Relaxed surfaces of Ca8Bi5As (I-4)

Miller indices refer to the conventional cell with roughly a = 9.5 Å, c = 9.7 Å. A slab's termination, or an adsorbate's site, needn't be the most stable one. Unless it was free, the lattice is the bulk crystal's, which may come from another functional.

A (001) slab (2 As, 10 Bi and 16 Ca atoms), relaxed in RPBE with the first 11 atoms held:
28
Lattice="9.6688 0 0 0 9.6688 0 0 0 24.8226" pbc="T T F"
Ca 6.488 0.716 10.891
Ca 3.181 8.953 10.891
Bi 3.654 2.394 11.763
Bi 6.015 7.275 11.763
Ca 6.716 4.169 12.411
Ca 2.953 5.5 12.411
As 0 4.834 12.933
Ca 0.665 1.881 13.455
Ca 9.003 7.787 13.455
Bi 7.228 1.18 14.103
Bi 2.441 8.489 14.103
Ca 7.772 0.97 7.74
As 5.154 0.009 8.312
Ca 4.385 2.782 8.632
Ca 5.412 6.801 8.682
Bi 7.379 3.986 8.858
Bi 2.48 5.545 9.093
Ca 0.599 3.153 10.181
Ca 9.098 6.462 10.167
Bi 0.008 9.648 10.244
Ca 5.522 8.062 14.789
Ca 4.2 2.068 14.982
Ca 8.246 3.766 15.789
Ca 1.541 5.734 15.755
Bi 5.242 5.097 16.057
Ca 9.587 9.665 16.422
Bi 1.531 2.698 16.704
Bi 7.952 6.83 16.707

A (001) slab (2 As, 10 Bi and 16 Ca atoms), relaxed in RPBE with the first 17 atoms held:
28
Lattice="9.6688 0 0 0 9.6688 0 0 0 24.8226" pbc="T T F"
Bi 1.531 2.698 6.868
Bi 7.952 6.83 6.865
Ca 9.587 9.665 7.151
Bi 5.242 5.097 7.515
Ca 8.246 3.766 7.783
Ca 1.541 5.734 7.817
Ca 4.2 2.068 8.591
Ca 5.522 8.062 8.783
Bi 7.228 1.18 9.47
Bi 2.441 8.489 9.47
Ca 0.665 1.881 10.118
Ca 9.003 7.787 10.118
As 0 4.834 10.64
Ca 6.716 4.169 11.161
Ca 2.953 5.5 11.161
Bi 3.654 2.394 11.81
Bi 6.015 7.275 11.81
Ca 6.534 0.604 12.599
Ca 3.099 8.962 13.144
Bi 9.651 0.03 13.367
Ca 0.647 3.2 13.4
Ca 9.132 6.498 13.407
Bi 2.524 5.621 14.505
Bi 7.446 4.066 14.764
Ca 4.461 2.856 14.887
Ca 5.502 6.833 14.923
As 5.174 0.061 15.285
Ca 7.776 1.052 15.83

A (001) slab with N added as an adsorbate (2 As, 10 Bi, 16 Ca and 1 N atoms), relaxed in RPBE with the first 18 atoms held:
29
Lattice="9.6688 0 0 0 9.6688 0 0 0 24.8226" pbc="T T F"
Ca 7.772 0.97 6.49
As 5.154 0.009 7.062
Ca 4.385 2.782 7.382
Ca 5.412 6.801 7.432
Bi 7.379 3.986 7.608
Bi 2.48 5.545 7.843
Ca 0.599 3.153 8.931
Ca 9.098 6.462 8.917
Bi 0.008 9.648 8.994
Ca 6.488 0.716 9.641
Ca 3.181 8.953 9.641
Bi 3.654 2.394 10.513
Bi 6.015 7.275 10.513
Ca 6.716 4.169 11.161
Ca 2.953 5.5 11.161
As 0 4.834 11.683
Ca 0.665 1.881 12.205
Ca 9.003 7.787 12.205
Bi 2.39 8.798 12.965
Bi 7.231 1.172 13.055
Ca 5.427 8.2 13.454
Ca 4.087 2.081 13.829
Bi 5.092 5.146 14.302
Ca 8.24 3.958 14.419
Ca 1.394 5.984 14.528
N 9.122 7.247 14.6
Ca 9.505 9.464 15.152
Bi 1.369 2.774 15.47
Bi 7.366 6.751 15.896

A (001) slab with N added as an adsorbate (2 As, 10 Bi, 16 Ca and 1 N atoms), relaxed in RPBE with the first 18 atoms held:
29
Lattice="9.6688 0 0 0 9.6688 0 0 0 24.8226" pbc="T T F"
Ca 7.772 0.97 6.49
As 5.154 0.009 7.062
Ca 4.385 2.782 7.382
Ca 5.412 6.801 7.432
Bi 7.379 3.986 7.608
Bi 2.48 5.545 7.843
Ca 0.599 3.153 8.931
Ca 9.098 6.462 8.917
Bi 0.008 9.648 8.994
Ca 6.488 0.716 9.641
Ca 3.181 8.953 9.641
Bi 3.654 2.394 10.513
Bi 6.015 7.275 10.513
Ca 6.716 4.169 11.161
Ca 2.953 5.5 11.161
As 0 4.834 11.683
Ca 0.665 1.881 12.205
Ca 9.003 7.787 12.205
Bi 2.442 8.746 12.947
Bi 7.206 1.087 13.027
Ca 5.486 8.043 13.538
Ca 4.147 2.016 13.81
N 0.616 7.95 14.105
Ca 1.354 5.858 14.5
Ca 8.153 3.643 14.646
Bi 5.031 5.037 14.632
Ca 9.41 9.537 15.347
Bi 1.463 2.674 15.457
Bi 7.524 6.599 15.578

A (001) slab (2 As, 10 Bi and 16 Ca atoms), relaxed in RPBE with the first 18 atoms held:
28
Lattice="9.6688 0 0 0 9.6688 0 0 0 24.8226" pbc="T T F"
Ca 7.772 0.97 6.49
As 5.154 0.009 7.062
Ca 4.385 2.782 7.382
Ca 5.412 6.801 7.432
Bi 7.379 3.986 7.608
Bi 2.48 5.545 7.843
Ca 0.599 3.153 8.931
Ca 9.098 6.462 8.917
Bi 0.008 9.648 8.994
Ca 6.488 0.716 9.641
Ca 3.181 8.953 9.641
Bi 3.654 2.394 10.513
Bi 6.015 7.275 10.513
Ca 6.716 4.169 11.161
Ca 2.953 5.5 11.161
As 0 4.834 11.683
Ca 0.665 1.881 12.205
Ca 9.003 7.787 12.205
Bi 7.26 1.088 13.06
Bi 2.283 8.677 13.165
Ca 5.425 8.07 13.526
Ca 4.189 2.064 13.764
Ca 1.51 5.751 14.529
Ca 8.231 3.76 14.575
Bi 5.202 5.099 14.738
Ca 9.519 0.027 15.284
Bi 7.882 6.812 15.443
Bi 1.522 2.731 15.493

A (301) slab (3 As, 15 Bi and 24 Ca atoms), relaxed in RPBE with the first 14 atoms held:
42
Lattice="9.6688 0 0 4.8344 15.4782 0 0 0 23.4073" pbc="T T F"
Bi 4.834 3.146 10.581
Bi 12.109 14.816 10.572
Ca 8.953 8.707 10.669
Ca 5.55 13.84 10.749
Ca 2.953 6.178 10.878
Ca 5.5 10.222 10.927
Bi 8.489 11.989 10.969
Ca 8.015 2.535 11.134
As 9.669 5.474 11.347
Bi 12.062 9.387 11.391
Ca 9.003 15.213 11.44
Ca 6.716 5.762 12.142
Bi 1.18 1.182 12.455
Ca 11.322 12.294 12.836
Bi 9.387 9.135 7.342
Bi 8.44 2.656 7.665
Bi 2.943 5.552 7.65
Ca 14.067 14.852 7.701
Ca 7.25 11.66 7.914
Ca 5.938 4.775 8
Ca 3.364 8.857 8.094
Bi 7.588 15.017 8.191
Ca 5.647 1.006 8.287
Ca 9.53 5.844 8.35
As 4.401 11.818 8.428
Bi 6.641 7.915 8.577
Ca 11.232 11.907 9.192
Ca 1.815 2.588 9.272
Ca 10.426 7.423 13.589
Ca 10.438 3.942 13.693
Ca 4.491 2.535 13.809
Ca 7.635 0.052 13.955
Bi 7.284 8.561 13.96
Ca 7.821 11.898 14.046
Bi 4.67 12.651 14.142
Bi 3.541 5.86 14.292
As 9.592 14.749 14.31
Ca 3.871 9.352 14.358
Bi 7.478 3.313 14.62
Ca 6.811 15.077 14.92
Bi 9.893 9.953 15.412
Ca 6.295 5.958 15.739

A (301) slab (3 As, 15 Bi and 24 Ca atoms), relaxed in RPBE with the first 27 atoms held:
42
Lattice="9.6688 0 0 4.8344 15.4782 0 0 0 23.4073" pbc="T T F"
Bi 9.387 9.135 6.092
Bi 8.44 2.656 6.415
Bi 2.943 5.552 6.4
Ca 14.067 14.852 6.451
Ca 7.25 11.66 6.664
Ca 5.938 4.775 6.75
Ca 3.364 8.857 6.844
Bi 7.588 15.017 6.941
Ca 5.647 1.006 7.037
Ca 9.53 5.844 7.1
As 4.401 11.818 7.178
Bi 6.641 7.915 7.327
Ca 11.232 11.907 7.942
Ca 1.815 2.588 8.022
Bi 4.834 3.146 9.331
Bi 12.109 14.816 9.322
Ca 8.953 8.707 9.419
Ca 5.55 13.84 9.499
Ca 2.953 6.178 9.628
Ca 5.5 10.222 9.677
Bi 8.489 11.989 9.719
Ca 8.015 2.535 9.884
As 9.669 5.474 10.097
Bi 12.062 9.387 10.141
Ca 9.003 15.213 10.19
Ca 6.716 5.762 10.892
Bi 1.18 1.182 11.205
Ca 11.121 12.205 11.86
Ca 10.421 7.449 12.34
Ca 10.419 3.945 12.449
Ca 4.464 2.527 12.562
Ca 7.609 0.029 12.669
Bi 7.24 8.519 12.702
Ca 7.677 11.818 12.79
Bi 4.593 12.636 12.914
Bi 3.506 5.845 13.059
Ca 3.89 9.313 13.09
As 9.567 14.737 13.074
Bi 7.457 3.292 13.355
Ca 6.783 15.056 13.669
Bi 9.759 9.905 14.247
Ca 6.255 5.913 14.502

A (301) slab (3 As, 15 Bi and 24 Ca atoms), relaxed in RPBE with the first 24 atoms held:
42
Lattice="9.6688 0 0 4.8344 15.4782 0 0 0 23.4073" pbc="T T F"
Ca 6.295 5.958 6.418
Bi 9.893 9.953 6.745
Ca 6.811 15.077 7.238
Bi 7.478 3.313 7.537
Ca 3.871 9.352 7.799
As 9.592 14.749 7.847
Bi 3.541 5.86 7.865
Bi 4.67 12.651 8.015
Ca 7.821 11.898 8.112
Ca 7.635 0.052 8.202
Bi 7.284 8.561 8.197
Ca 4.491 2.535 8.348
Ca 10.438 3.942 8.464
Ca 10.426 7.423 8.568
Ca 11.322 12.294 9.322
Bi 1.18 1.182 9.702
Ca 6.716 5.762 10.015
Ca 9.003 15.213 10.717
As 9.669 5.474 10.81
Bi 12.062 9.387 10.766
Ca 8.015 2.535 11.023
Ca 5.5 10.222 11.23
Bi 8.489 11.989 11.188
Ca 2.953 6.178 11.28
Ca 5.501 13.782 11.119
Ca 9.025 8.771 11.426
Bi 4.828 3.362 11.553
Bi 12.101 14.785 11.604
Ca 1.824 2.602 12.827
Ca 11.226 11.891 12.985
Bi 6.729 7.963 13.569
As 4.408 11.804 13.685
Ca 5.66 1.093 13.804
Ca 9.573 5.869 13.786
Bi 7.63 15.004 13.872
Ca 3.413 8.856 14.058
Ca 6.024 4.835 14.197
Ca 7.245 11.658 14.222
Ca 14.107 14.843 14.309
Bi 8.483 2.668 14.468
Bi 2.993 5.528 14.494
Bi 9.46 9.174 14.805

A (001) slab with H added as an adsorbate (2 As, 10 Bi, 16 Ca and 1 H atoms), relaxed in RPBE with the first 18 atoms held:
29
Lattice="9.6688 0 0 0 9.6688 0 0 0 24.8226" pbc="T T F"
Ca 7.772 0.97 6.49
As 5.154 0.009 7.062
Ca 4.385 2.782 7.382
Ca 5.412 6.801 7.432
Bi 7.379 3.986 7.608
Bi 2.48 5.545 7.843
Ca 0.599 3.153 8.931
Ca 9.098 6.462 8.917
Bi 0.008 9.648 8.994
Ca 6.488 0.716 9.641
Ca 3.181 8.953 9.641
Bi 3.654 2.394 10.513
Bi 6.015 7.275 10.513
Ca 6.716 4.169 11.161
Ca 2.953 5.5 11.161
As 0 4.834 11.683
Ca 0.665 1.881 12.205
Ca 9.003 7.787 12.205
Bi 7.26 1.103 13.108
Bi 2.329 8.63 13.159
H 5.1 5.297 13.275
Ca 5.49 7.969 13.558
Ca 4.15 1.917 13.74
Ca 8.287 3.799 14.564
Ca 1.447 5.814 14.592
Bi 5.164 5.08 15.191
Ca 9.583 0.056 15.302
Bi 1.588 2.782 15.484
Bi 7.97 6.859 15.482

A (001) slab with H added as an adsorbate (2 As, 10 Bi, 16 Ca and 1 H atoms), relaxed in RPBE with the first 18 atoms held:
29
Lattice="9.6688 0 0 0 9.6688 0 0 0 24.8226" pbc="T T F"
Ca 7.772 0.97 6.49
As 5.154 0.009 7.062
Ca 4.385 2.782 7.382
Ca 5.412 6.801 7.432
Bi 7.379 3.986 7.608
Bi 2.48 5.545 7.843
Ca 0.599 3.153 8.931
Ca 9.098 6.462 8.917
Bi 0.008 9.648 8.994
Ca 6.488 0.716 9.641
Ca 3.181 8.953 9.641
Bi 3.654 2.394 10.513
Bi 6.015 7.275 10.513
Ca 6.716 4.169 11.161
Ca 2.953 5.5 11.161
As 0 4.834 11.683
Ca 0.665 1.881 12.205
Ca 9.003 7.787 12.205
Bi 2.369 8.752 13.02
Bi 7.287 1.171 13.092
Ca 5.525 8.223 13.596
Ca 4.115 2.109 13.737
Bi 5.022 5.171 13.966
Ca 8.24 3.965 14.458
Ca 1.665 5.904 14.635
Ca 0.039 0.064 15.306
Bi 1.476 2.847 15.489
Bi 8.181 6.928 15.644
H 0.333 7.512 16.118

A (001) slab with H added as an adsorbate (2 As, 10 Bi, 16 Ca and 1 H atoms), relaxed in RPBE with the first 18 atoms held:
29
Lattice="9.6688 0 0 0 9.6688 0 0 0 24.8226" pbc="T T F"
Ca 7.772 0.97 6.49
As 5.154 0.009 7.062
Ca 4.385 2.782 7.382
Ca 5.412 6.801 7.432
Bi 7.379 3.986 7.608
Bi 2.48 5.545 7.843
Ca 0.599 3.153 8.931
Ca 9.098 6.462 8.917
Bi 0.008 9.648 8.994
Ca 6.488 0.716 9.641
Ca 3.181 8.953 9.641
Bi 3.654 2.394 10.513
Bi 6.015 7.275 10.513
Ca 6.716 4.169 11.161
Ca 2.953 5.5 11.161
As 0 4.834 11.683
Ca 0.665 1.881 12.205
Ca 9.003 7.787 12.205
Bi 2.388 8.617 13.028
Bi 7.392 0.944 13.278
Ca 4.247 1.689 13.575
Ca 5.425 7.63 13.664
Ca 1.494 5.853 14.519
H 9.43 7.498 14.511
Ca 8.146 3.822 14.57
Bi 4.548 4.637 14.848
Ca 0.221 0.024 15.31
Bi 1.777 2.858 15.468
Bi 8.074 6.886 15.749

A (001) slab with OH added as an adsorbate (2 As, 10 Bi, 16 Ca, 1 H and 1 O atoms), relaxed in RPBE with the first 17 atoms held:
30
Lattice="9.6688 0 0 0 9.6688 0 0 0 24.8226" pbc="T T F"
Bi 1.531 2.698 6.868
Bi 7.952 6.83 6.865
Ca 9.587 9.665 7.151
Bi 5.242 5.097 7.515
Ca 8.246 3.766 7.783
Ca 1.541 5.734 7.817
Ca 4.2 2.068 8.591
Ca 5.522 8.062 8.783
Bi 7.228 1.18 9.47
Bi 2.441 8.489 9.47
Ca 0.665 1.881 10.118
Ca 9.003 7.787 10.118
As 0 4.834 10.64
Ca 6.716 4.169 11.161
Ca 2.953 5.5 11.161
Bi 3.654 2.394 11.81
Bi 6.015 7.275 11.81
Ca 6.491 0.715 12.611
Bi 0.01 0.04 13.04
Ca 3.11 8.87 13.13
Ca 0.636 3.215 13.341
Ca 9.036 6.581 13.71
Bi 2.576 5.571 14.515
Bi 7.389 3.685 14.555
Ca 4.41 2.763 14.958
Ca 5.669 6.789 15.01
As 5.019 9.65 15.254
Ca 7.828 0.075 15.744
O 7.905 7.418 15.68
H 8.226 6.834 16.389

A (301) slab with H added as an adsorbate (3 As, 15 Bi, 24 Ca and 1 H atoms), relaxed in RPBE with the first 27 atoms held:
43
Lattice="9.6688 0 0 4.8344 15.4782 0 0 0 23.4073" pbc="T T F"
Bi 9.387 9.135 6.092
Bi 8.44 2.656 6.415
Bi 2.943 5.552 6.4
Ca 14.067 14.852 6.451
Ca 7.25 11.66 6.664
Ca 5.938 4.775 6.75
Ca 3.364 8.857 6.844
Bi 7.588 15.017 6.941
Ca 5.647 1.006 7.037
Ca 9.53 5.844 7.1
As 4.401 11.818 7.178
Bi 6.641 7.915 7.327
Ca 11.232 11.907 7.942
Ca 1.815 2.588 8.022
Bi 4.834 3.146 9.331
Bi 12.109 14.816 9.322
Ca 8.953 8.707 9.419
Ca 5.55 13.84 9.499
Ca 2.953 6.178 9.628
Ca 5.5 10.222 9.677
Bi 8.489 11.989 9.719
Ca 8.015 2.535 9.884
As 9.669 5.474 10.097
Bi 12.062 9.387 10.141
Ca 9.003 15.213 10.19
Ca 6.716 5.762 10.892
Bi 1.18 1.182 11.205
Ca 11.311 12.315 11.834
Ca 10.304 7.565 12.434
Ca 10.379 3.97 12.465
Ca 4.445 2.545 12.571
Bi 7.065 8.446 12.558
Ca 7.754 0.116 12.692
Bi 4.844 12.665 12.737
Ca 7.898 11.498 12.844
As 9.753 14.814 13.032
Bi 3.331 5.774 13.117
Ca 3.883 9.261 13.1
Bi 7.416 3.345 13.336
Ca 6.978 14.945 13.569
H 12.121 11.118 13.827
Ca 6.127 5.96 14.425
Bi 10.564 10.193 14.423

A (301) slab with OH added as an adsorbate (3 As, 15 Bi, 24 Ca, 1 H and 1 O atoms), relaxed in RPBE with the first 27 atoms held:
44
Lattice="9.6688 0 0 4.8344 15.4782 0 0 0 23.4073" pbc="T T F"
Bi 9.387 9.135 6.092
Bi 8.44 2.656 6.415
Bi 2.943 5.552 6.4
Ca 14.067 14.852 6.451
Ca 7.25 11.66 6.664
Ca 5.938 4.775 6.75
Ca 3.364 8.857 6.844
Bi 7.588 15.017 6.941
Ca 5.647 1.006 7.037
Ca 9.53 5.844 7.1
As 4.401 11.818 7.178
Bi 6.641 7.915 7.327
Ca 11.232 11.907 7.942
Ca 1.815 2.588 8.022
Bi 4.834 3.146 9.331
Bi 12.109 14.816 9.322
Ca 8.953 8.707 9.419
Ca 5.55 13.84 9.499
Ca 2.953 6.178 9.628
Ca 5.5 10.222 9.677
Bi 8.489 11.989 9.719
Ca 8.015 2.535 9.884
As 9.669 5.474 10.097
Bi 12.062 9.387 10.141
Ca 9.003 15.213 10.19
Ca 6.716 5.762 10.892
Bi 1.18 1.182 11.205
Ca 11.199 12.32 11.791
Ca 10.38 7.364 12.349
Bi 7.239 8.673 12.597
Ca 7.639 0.12 12.724
Ca 4.459 2.612 12.746
Ca 10.66 3.792 12.76
Ca 7.736 12.187 12.836
Bi 3.632 6.06 12.996
Bi 4.614 12.82 12.965
Ca 3.878 9.452 13.085
As 9.613 14.778 13.073
Bi 7.525 3.413 13.402
Ca 2.146 0.168 13.93
Bi 9.779 10.013 14.05
O 2.534 2.447 14.213
Ca 6.346 6.093 14.478
H 2.744 2.914 15.04

A (301) slab with OH added as an adsorbate (3 As, 15 Bi, 24 Ca, 1 H and 1 O atoms), relaxed in RPBE with the first 24 atoms held:
44
Lattice="9.6688 0 0 4.8344 15.4782 0 0 0 23.4073" pbc="T T F"
Ca 6.295 5.958 6.418
Bi 9.893 9.953 6.745
Ca 6.811 15.077 7.238
Bi 7.478 3.313 7.537
Ca 3.871 9.352 7.799
As 9.592 14.749 7.847
Bi 3.541 5.86 7.865
Bi 4.67 12.651 8.015
Ca 7.821 11.898 8.112
Ca 7.635 0.052 8.202
Bi 7.284 8.561 8.197
Ca 4.491 2.535 8.348
Ca 10.438 3.942 8.464
Ca 10.426 7.423 8.568
Ca 11.322 12.294 9.322
Bi 1.18 1.182 9.702
Ca 6.716 5.762 10.015
Ca 9.003 15.213 10.717
As 9.669 5.474 10.81
Bi 12.062 9.387 10.766
Ca 8.015 2.535 11.023
Ca 5.5 10.222 11.23
Bi 8.489 11.989 11.188
Ca 2.953 6.178 11.28
Ca 5.533 13.804 11.213
Ca 8.899 8.785 11.3
Bi 4.742 3.277 11.451
Bi 12.112 14.796 11.592
Ca 1.678 2.915 12.699
Bi 6.373 7.548 12.832
Ca 11.425 11.963 13.213
Ca 9.117 5.819 13.636
Ca 5.583 1.062 13.759
Bi 11.085 8.54 13.787
As 4.767 11.977 13.77
Bi 2.588 0.123 13.886
Ca 5.488 4.838 14.103
Ca 7.726 12.47 14.214
Ca 14.062 15.019 14.326
Bi 8.195 2.805 14.487
Ca 4.387 9.207 14.595
Bi 2.48 5.917 14.856
O 9.875 12.142 14.864
H 10.167 12.035 15.781

A (301) slab (4 As, 20 Bi and 32 Ca atoms), relaxed in r2SCAN+rVV10 with the first 23 atoms held:
56
Lattice="9.4469 0 0 4.7235 15.0733 0 0 0 26.2054" pbc="T T F"
Ca 2.907 5.999 10.783
Ca 5.388 9.942 10.871
Bi 8.294 11.662 10.884
Ca 7.839 2.464 11.053
As 9.447 5.316 11.258
Bi 11.79 9.128 11.302
Ca 8.783 14.815 11.33
Ca 6.54 5.583 12.045
Bi 1.152 1.131 12.344
Ca 11.055 11.964 12.715
Bi 7.103 8.406 13.491
Bi 4.723 12.113 13.5
Ca 4.024 2.442 13.589
Ca 10.146 7.446 13.654
Ca 12.354 15.061 13.774
Ca 10.111 3.93 13.862
Bi 3.571 5.651 13.874
Ca 7.839 11.526 14.043
As 9.447 14.378 14.248
Bi 7.067 3.117 14.292
Ca 4.059 8.803 14.321
Ca 6.54 14.645 15.035
Bi 10.599 10.193 15.335
Bi 9.419 8.768 7.273
Bi 8.42 2.469 7.622
Ca 6.205 4.674 7.62
Ca 13.784 14.291 7.708
Bi 3.177 4.782 7.839
Ca 7.121 11.068 7.852
Ca 3.388 8.601 8.099
Ca 5.55 1.021 8.196
As 4.328 11.406 8.336
Bi 7.547 14.336 8.306
Ca 9.511 5.557 8.378
Bi 6.681 7.688 8.4
Ca 10.989 11.529 9.119
Ca 1.722 2.251 9.395
Bi 4.715 3.35 10.248
Bi 11.785 14.411 10.411
Ca 8.863 8.388 10.602
Ca 5.385 13.446 10.827
Ca 6.141 5.831 15.941
Ca 5.48 1.252 16.464
Ca 4.343 11.524 16.619
Ca 10.179 12.9 16.633
Bi 2.424 2.297 16.811
Ca 7.43 9.065 16.774
Ca 2.848 5.531 16.892
Bi 9.228 6.256 16.908
Ca 8.554 3.032 17.228
As 4.589 8.303 17.156
Bi 12.886 14.747 17.154
Bi 7.286 12.232 17.447
Ca 11.309 8.644 17.797
Bi 4.869 3.652 18.369
Ca 6.166 14.835 18.587

A (103) slab (4 As, 20 Bi and 32 Ca atoms), relaxed in r2SCAN+rVV10 with the first 22 atoms held:
56
Lattice="9.4469 0 0 4.7235 14.9521 0 0 0 26.2626" pbc="T T F"
Ca 8.747 0.216 11.026
As 4.723 3.806 11.926
Bi 2.343 0.059 11.988
Ca 11.055 9.584 12.09
Ca 5.423 12.12 12.053
Ca 7.631 4.596 12.188
Bi 10.599 6.425 12.245
Ca 5.388 0.892 12.38
Ca 7.839 8.258 12.536
Ca 1.816 3.336 12.612
Bi 4.723 9.044 12.68
Bi 11.827 12.827 12.723
Ca 8.783 12.401 13.539
Bi 8.294 1.914 13.764
Ca 4.024 6.216 14.041
As 9.447 9.806 14.941
Bi 7.067 6.058 15.002
Ca 1.608 0.631 15.104
Ca 5.423 3.167 15.067
Ca 12.354 10.595 15.203
Bi 5.876 12.424 15.259
Ca 10.111 6.891 15.395
Ca 8.607 0.114 7.624
Bi 4.482 5.367 7.653
Ca 8.873 9.114 8.217
Bi 11.809 8.778 8.766
Bi 5.727 0.323 8.894
Ca 6.697 3.414 8.9
Bi 9.747 2.717 9.131
Ca 10.316 5.813 9.11
As 4.798 12.807 9.075
Bi 6.956 6.737 9.179
Ca 7.579 13.608 9.328
Ca 5.262 9.829 9.432
Ca 3.429 2.534 9.556
Ca 11.426 12.217 9.58
Ca 4.086 6.465 10.64
Bi 8.325 10.858 10.642
Ca 12.597 14.298 15.411
Ca 6.476 9.289 15.557
Bi 2.411 3.864 15.69
Bi 9.537 14.838 16.244
Ca 8.837 3.48 16.85
Ca 8.367 11.941 16.937
As 0.236 0.721 17.796
Bi 4.056 8.756 17.753
Bi 11.239 12.54 17.922
Ca 3.402 5.63 18.143
Ca 10.147 9.261 18.145
Ca 2.956 1.847 18.169
Ca 6.898 6.689 18.245
Ca 4.972 12.733 18.213
Bi 5.779 3.608 18.566
Bi 9.906 6.193 18.595
Ca 6.98 0.75 18.72
Bi 6.72 9.928 18.937

A (112) slab (6 As, 30 Bi and 48 Ca atoms), relaxed in r2SCAN+rVV10 with the first 34 atoms held:
84
Lattice="13.3599 0 0 0 16.418 0 0 0 26.6888" pbc="T T F"
Ca 1.708 3.127 11.338
Ca 1.708 11.336 11.338
Ca 12.545 0.442 11.414
Ca 10.663 4.382 11.393
Ca 12.545 8.651 11.414
Ca 10.663 12.591 11.393
Ca 4.972 2.081 12.085
Ca 4.926 5.98 12.093
Ca 4.972 10.29 12.085
Ca 4.926 14.189 12.093
Bi 2.498 0.092 12.447
Bi 2.498 8.301 12.447
Bi 7.548 4.24 12.552
Bi 7.548 12.449 12.552
Ca 9.377 1.726 13.29
Ca 9.377 9.935 13.29
Bi 12.492 2.869 13.531
Ca 0.814 5.797 13.452
Bi 10.862 6.888 13.456
Bi 12.492 11.078 13.531
Ca 0.814 14.006 13.452
Bi 10.862 15.097 13.456
Bi 6.68 0.111 13.967
As 3.34 4.215 13.967
Bi 6.68 8.32 13.967
As 3.34 12.424 13.967
Ca 1.754 1.87 15.028
Ca 1.754 10.079 15.028
Ca 8.388 5.9 15.22
Ca 8.388 14.109 15.22
Ca 5.865 3.215 15.296
Ca 3.983 7.155 15.275
Ca 5.865 11.424 15.296
Ca 3.983 15.364 15.275
Ca 3.561 2.371 7.832
Ca 3.618 9.996 7.793
Ca 6.303 14.318 7.913
Ca 11.67 3.226 8.349
Bi 9.242 13.574 8.315
Bi 0.745 1.309 8.407
Bi 9.336 5.403 8.38
Ca 11.431 7.622 8.358
Bi 0.68 9.478 8.372
Ca 11.699 11.496 8.393
Ca 11.455 15.758 8.419
Bi 4.851 4.825 9.164
Bi 5.56 0.468 9.348
Bi 5.566 7.907 9.262
Ca 7.69 2.99 9.503
Ca 2.392 7.05 9.503
Bi 4.437 12.359 9.488
Ca 2.55 15.356 9.488
Ca 7.704 11.131 9.597
As 10.105 1.446 10.149
Bi 13.228 5.471 10.105
Bi 13.312 13.74 10.119
As 10.094 9.66 10.16
Ca 8.391 7.249 10.917
Ca 8.391 15.558 10.982
Ca 11.519 12.883 15.948
Ca 11.492 0.588 16.099
Ca 11.626 4.946 16.219
Bi 9.201 2.855 16.27
Bi 8.949 11.029 16.368
Bi 0.831 6.873 16.496
Ca 11.47 8.837 16.466
Bi 1.128 15.386 16.656
Ca 2.625 4.348 17.28
Ca 7.582 0.418 17.363
Ca 7.391 8.477 17.364
Bi 4.358 9.638 17.415
Ca 2.937 12.533 17.421
As 9.757 6.811 17.647
As 10.021 14.995 17.691
Bi 5.376 5.748 17.844
Bi 5.55 14.337 17.852
Bi 0.561 1.644 18.128
Bi 13.346 11.413 18.122
Bi 5.367 2.699 18.453
Ca 8.233 4.637 18.59
Ca 8.264 13.003 18.617
Ca 3.444 0.285 18.66
Ca 1.683 8.871 18.653
Ca 12.548 14.474 18.896

A (211) slab (3 As, 15 Bi and 24 Ca atoms), relaxed in r2SCAN+rVV10 with the first 17 atoms held:
42
Lattice="8.209 0 0 0.1108 13.4274 0 0 0 26.5404" pbc="T T F"
Ca 4.271 2.432 11.304
Ca 5.789 6.883 11.373
Ca 1.615 4.717 11.475
Ca 7.516 12.599 12.033
Ca 3.207 12.629 12.069
As 1.331 1.617 12.512
Bi 5.531 10.068 12.516
Ca 7.195 3.326 13.36
Bi 4.129 4.987 13.429
Bi 8.209 6.646 13.478
Ca 3.104 8.204 13.524
Bi 5.416 0.717 13.999
Bi 1.341 10.814 13.968
Ca 2.913 2.426 14.959
Ca 0.243 0.147 15.236
Ca 7.044 9.123 15.167
Ca 4.388 11.408 15.338
Ca 3.206 0.516 7.876
Ca 7.328 10.932 7.994
Bi 2.46 3.484 8.402
Ca 4.616 5.83 8.365
Ca 0.38 6.149 8.467
As 6.565 8.237 8.668
Bi 1.596 11.835 9.435
Bi 5.714 13.223 9.509
Ca 4.307 9.978 9.625
Ca 0.24 1.58 9.724
Bi 6.736 4.154 10.148
Bi 2.672 7.427 10.215
Ca 0.255 9.194 11.105
Ca 5.835 5.863 16.09
Ca 1.964 6.03 16.142
As 4.141 8.332 16.245
Bi 0.124 3.029 16.696
Ca 1.799 9.829 17.25
Ca 5.452 1.313 17.319
Bi 7.129 11.911 17.691
Bi 8.014 7.443 17.861
Bi 2.939 3.528 18.035
Ca 5.584 9.255 18.517
Bi 3.891 12.149 18.477
Ca 1.409 0.782 18.676

A (130) slab (4 As, 20 Bi and 32 Ca atoms), relaxed in r2SCAN+rVV10 with the first 22 atoms held:
56
Lattice="9.5427 0 0 -4.7714 14.9369 0 0 0 26.2802" pbc="T T F"
Bi 0 11.949 10.862
Ca 2.886 13.882 10.918
Ca 5.158 6.296 11.052
Bi 3.523 3.328 11.228
Ca -0.387 8.773 11.184
Bi -3.523 14.572 11.203
Ca 6.657 3.043 11.917
As 2.386 7.468 12.356
Ca -2.886 11.894 12.795
Bi 6.02 0.365 13.509
Ca -0.387 6.164 13.528
Bi 3.523 11.609 13.485
Ca 5.158 8.641 13.661
Ca 2.886 1.054 13.794
Bi 0 2.987 13.85
Ca 2.886 4.92 13.906
Ca 0.387 12.271 14.039
Bi 6.02 5.61 14.191
Bi -1.248 9.303 14.215
Ca 4.384 14.748 14.171
Ca 1.886 9.018 14.904
As -2.386 13.443 15.344
Bi 1.162 2.842 7.282
Ca 8.729 0.162 7.553
Bi 5.045 5.84 7.615
Ca 4.025 8.86 7.629
Ca 0.817 11.493 7.937
Ca 7.683 3.859 8.042
Bi 3.743 12.041 7.976
Bi 0.989 8.461 8.12
Bi 2.29 0.25 8.267
Ca 4.241 2.894 8.264
Ca -1.96 7.57 8.264
Ca -2.999 12.075 9.224
As 6.866 1.432 9.331
Ca 1.909 5.875 9.655
Bi 5.992 9.282 10.443
Ca 0.484 2.58 10.634
Bi -1.156 5.475 10.574
Ca 4.453 0.214 10.669
Ca 2.881 10.024 10.827
Ca 6.56 2.662 15.591
As 7.288 5.141 16.647
Ca 3.909 12.11 16.615
Ca -2.008 11.066 16.679
Ca 0.459 14.554 16.671
Bi 3.545 2.589 16.765
Bi 1.492 6.522 16.775
Ca 0.358 3.618 16.873
Ca -1.426 7.748 16.969
Ca 4.536 5.795 17.153
Bi 8.256 0.497 17.339
Bi 5.141 9.119 17.285
Bi 0.947 11.419 17.413
Ca 1.705 0.209 17.493
Ca 2.372 8.95 18.537
